Relaxed surfaces of ZnAgInTe3 (C2221)

Miller indices refer to the conventional cell with roughly a = 6.3 Å, b = 18.9 Å, c = 6.3 Å. A slab's termination, or an adsorbate's site, needn't be the most stable one. Unless it was free, the lattice is the bulk crystal's, which may come from another functional.

A (130) slab (6 Ag, 6 In, 18 Te and 6 Zn atoms), relaxed in r2SCAN+rVV10:
36
Lattice="6.3056 0 0 0 13.4243 0 0 0 25.803" pbc="T T F"
Te 3.169 10.104 6.73
Te 3.094 5.418 7.105
Te 3.259 1.193 7.38
Ag 2.047 7.871 7.805
In 2.043 12.193 7.995
Zn 1.931 3.339 8.084
Ag 4.262 10.163 9.242
In 4.612 5.645 9.403
Te 6.143 8 9.433
Zn 4.739 1.068 9.567
Te 6.179 3.281 9.628
Te 6.205 12.275 9.753
Te 3.102 0.996 11.697
In 1.441 7.877 11.736
Ag 1.603 3.305 11.791
Te 3.105 5.617 11.787
Te 3.063 10.187 11.753
Zn 1.476 12.313 11.915
Zn 4.629 10.077 13.888
Te 6.258 3.348 14.016
Ag 4.756 5.661 14.012
In 4.594 1.089 14.067
Te 6.255 7.97 14.106
Te 6.216 12.203 14.05
Te 3.052 10.115 16.05
Te 3.026 5.685 16.175
Zn 1.587 7.897 16.236
Te 2.99 0.966 16.37
In 1.46 3.321 16.4
Ag 1.11 12.227 16.561
Zn 5.084 5.627 17.719
In 5.196 10.198 17.808
Ag 5.2 1.095 17.998
Te 0.106 7.773 18.423
Te 6.247 3.548 18.698
Te 0.016 12.286 19.073

A (130) slab (6 Ag, 6 In, 18 Te and 6 Zn atoms), relaxed in r2SCAN+rVV10:
36
Lattice="6.3056 0 0 0 13.4243 0 0 0 25.7635" pbc="T T F"
Te 6.042 7.651 6.85
Te 0.081 12.261 7.143
Te 0.219 3.487 7.161
Ag 5.235 1.22 7.904
Zn 5.091 5.459 7.916
In 5.075 9.955 7.937
Ag 1.293 7.742 9.113
Zn 1.422 3.365 9.443
Te 3.022 5.55 9.493
In 1.545 12.442 9.529
Te 3.128 1.294 9.635
Te 2.931 9.977 9.66
Te 6.256 7.842 11.611
Te 6.237 3.27 11.679
Zn 4.661 1.135 11.802
In 4.62 5.566 11.803
Ag 4.679 10.103 11.838
Te 6.228 12.397 11.832
Te 3.076 1.052 13.932
Ag 1.526 3.346 13.926
In 1.467 7.883 13.96
Zn 1.508 12.314 13.961
Te 3.085 10.179 14.084
Te 3.103 5.607 14.152
Te 6.084 3.472 16.104
Te 6.281 12.155 16.129
In 4.697 1.006 16.235
Te 6.174 7.899 16.27
Zn 4.575 10.084 16.32
Ag 4.446 5.707 16.65
In 1.922 3.494 17.826
Zn 1.939 7.99 17.848
Ag 2.083 12.229 17.859
Te 3.234 1.188 18.621
Te 3.372 9.962 18.602
Te 2.889 5.798 18.914

A (101) slab (10 Ag, 10 In, 30 Te and 10 Zn atoms), relaxed in r2SCAN+rVV10:
60
Lattice="8.9376 0 0 0 18.9676 0 0 0 23.4392" pbc="T T F"
Te 7.824 0.001 6.62
Te 3.342 6.035 6.732
Te 3.375 0.148 7.176
Te 7.839 6.195 7.222
Te 3.339 12.79 7.249
Te 7.808 12.857 7.158
Zn 1.25 5.06 7.849
Zn 5.464 5.105 7.828
In 1.007 17.831 7.822
Ag 5.717 17.825 7.854
Ag 1.052 11.494 7.957
In 5.618 11.484 7.997
Ag 7.823 1.2 9.078
Ag 3.315 7.327 9.137
Zn 7.815 14.151 9.442
In 3.399 1.631 9.537
Te 5.741 3.149 9.511
In 7.836 7.766 9.541
Te 1.246 9.275 9.475
Zn 3.352 14.158 9.472
Te 1.099 15.634 9.502
Te 5.589 15.636 9.467
Te 1.016 3.118 9.555
Te 5.429 9.231 9.566
Te 3.362 6.073 11.624
Te 7.833 18.953 11.606
Zn 1.112 4.62 11.72
Zn 5.581 4.588 11.72
In 1.112 10.979 11.72
Ag 5.581 11.038 11.72
Te 3.347 12.71 11.737
Te 7.815 12.71 11.702
Ag 1.112 17.291 11.72
In 5.581 17.281 11.72
Te 7.8 6.073 11.815
Te 3.329 18.953 11.833
In 7.763 1.631 13.902
Te 1.208 3.118 13.884
Te 5.421 3.149 13.928
In 3.326 7.766 13.898
Te 5.733 9.231 13.873
Te 1.125 15.634 13.938
Te 0.978 9.275 13.964
Zn 3.347 14.151 13.997
Zn 7.81 14.158 13.967
Te 5.573 15.636 13.972
Ag 7.847 7.327 14.302
Ag 3.339 1.2 14.361
In 5.544 11.484 15.442
Ag 1.173 11.494 15.483
Zn 0.974 5.06 15.591
Zn 5.698 5.105 15.611
In 1.218 17.831 15.617
Ag 5.445 17.825 15.585
Te 3.323 6.195 16.218
Te 7.823 12.79 16.191
Te 7.787 0.148 16.263
Te 3.354 12.857 16.281
Te 7.82 6.035 16.707
Te 3.338 0.001 16.819

A (010) slab (4 Ag, 4 In, 12 Te and 4 Zn atoms), relaxed in r2SCAN+rVV10:
24
Lattice="6.3056 0 0 0 6.334 0 0 0 33.3161" pbc="T T F"
Te 3.382 1.673 8.536
Te 6.077 4.661 8.536
Zn 1.576 0 8.651
Ag 1.576 3.167 10.056
In 4.729 0 10.371
Te 0.057 1.677 11.904
Te 3.096 4.657 11.904
In 1.576 0 13.55
Ag 4.729 3.167 13.569
Te 3.164 1.599 15.214
Te 6.294 4.735 15.214
Zn 4.729 0 16.653
Zn 1.576 3.167 16.663
Te 0.011 1.568 18.103
Te 3.142 4.766 18.103
Ag 1.576 0 19.747
In 4.729 3.167 19.766
Te 3.21 1.49 21.412
Te 6.249 4.844 21.412
In 1.576 3.167 22.945
Ag 4.729 0 23.26
Zn 4.729 3.167 24.665
Te 0.229 1.494 24.78
Te 2.924 4.84 24.78

A (021) slab (4 Ag, 4 In, 12 Te and 4 Zn atoms), relaxed in r2SCAN+rVV10 with the first 10 atoms held:
24
Lattice="6.334 0 0 -3.167 11.3887 0 0 0 24.4688" pbc="T T F"
Te 1.656 6.152 10.2
In 0 8.366 10.621
Te 1.597 10.64 10.989
Zn 3.167 1.309 11.527
Te 4.737 3.398 12.018
Ag 3.167 5.613 12.451
Te -1.656 7.897 12.825
Ag 3.167 10.182 13.199
Te 1.57 1.008 13.632
Zn 0 3.097 14.124
Te -1.063 4.463 7.157
Ag 3.35 2.946 8.02
Te -1.436 8.849 8.265
Ag 3.742 6.324 8.447
Zn -2.722 10.689 9.39
Te 1.564 1.68 9.465
In -0.104 4.003 9.7
Te 1.481 5.206 14.583
In -0.056 7.552 15.137
In 3.728 0.518 15.275
Te 1.876 9.561 15.699
Zn 3.614 4.986 16.018
Te 4.945 2.749 16.351
Te -1.834 7.065 17.155

A (110) slab (4 Ag, 4 In, 12 Te and 4 Zn atoms), relaxed in r2SCAN+rVV10:
24
Lattice="6.3056 0 0 0 9.9986 0 0 0 25.5288" pbc="T T F"
Te 3.061 8.461 7.073
Te 0.282 1.33 7.969
Ag 4.827 3.223 8.328
Zn 1.849 7.082 8.772
In 4.634 9.544 9.026
Te 2.97 4.723 9.403
In 1.485 2.443 10.255
Te 6.098 7.418 10.272
Te 3.271 0.554 11.298
Zn 4.674 5.411 11.339
Ag 1.598 8.502 12.033
Te 6.247 3.546 12.327
Te 3.094 6.453 13.202
Ag 4.751 1.497 13.496
Zn 1.521 4.588 14.19
Te 0.118 9.445 14.231
Te 2.945 2.58 15.257
In 4.638 7.556 15.274
Te 6.123 5.276 16.125
In 1.481 0.455 16.503
Zn 5.001 2.917 16.757
Ag 1.674 6.775 17.201
Te 3.435 8.669 17.56
Te 6.214 1.538 18.455

A (150) slab (8 Ag, 8 In, 24 Te and 8 Zn atoms), relaxed in r2SCAN+rVV10:
48
Lattice="6.3056 0 0 0 18.4578 0 0 0 29.0893" pbc="T T F"
Te 6.191 18.357 7.477
Zn 4.6 16.748 8.475
Te 0.15 4.284 8.733
In 5.128 1.918 9.029
Te 2.946 15.126 9.245
Ag 1.473 17.424 9.682
Te 0.294 8.632 9.902
Ag 5.232 6.327 10.092
Te 2.913 1.303 10.503
Te 6.218 12.683 10.631
In 1.585 3.753 11.103
Zn 5.166 10.376 11.108
In 4.596 14.715 11.553
Te 3.169 5.904 11.789
Te 6.164 17.085 11.936
Zn 1.455 7.973 12.104
Ag 4.69 0.871 12.612
Te 3.091 10.027 12.661
Ag 1.369 12.249 12.903
Te 6.252 3.06 13.269
Zn 4.726 5.19 13.818
Te 3.047 14.284 13.826
In 1.489 16.573 14.164
Te 6.285 7.277 14.258
Te 3.132 0.313 14.831
In 4.641 9.475 14.925
Zn 1.573 2.399 15.272
Te 6.199 11.764 15.263
Te 3.099 4.53 15.82
Ag 4.522 13.799 16.187
Te 6.244 16.02 16.429
Ag 1.537 6.719 16.478
Zn 4.608 18.075 16.985
Te 3.011 8.962 17.153
Te 0.017 1.686 17.3
In 1.443 11.332 17.536
In 4.738 3.837 17.987
Zn 2.014 15.671 17.981
Te 3.065 13.365 18.458
Te 6.065 6.287 18.586
Ag 2.079 1.263 18.997
Te 3.446 17.415 19.187
Ag 4.626 8.624 19.407
Te 6.099 10.922 19.844
In 1.975 5.672 20.061
Te 3.303 3.306 20.357
Zn 1.447 9.3 20.615
Te 3.038 7.691 21.612
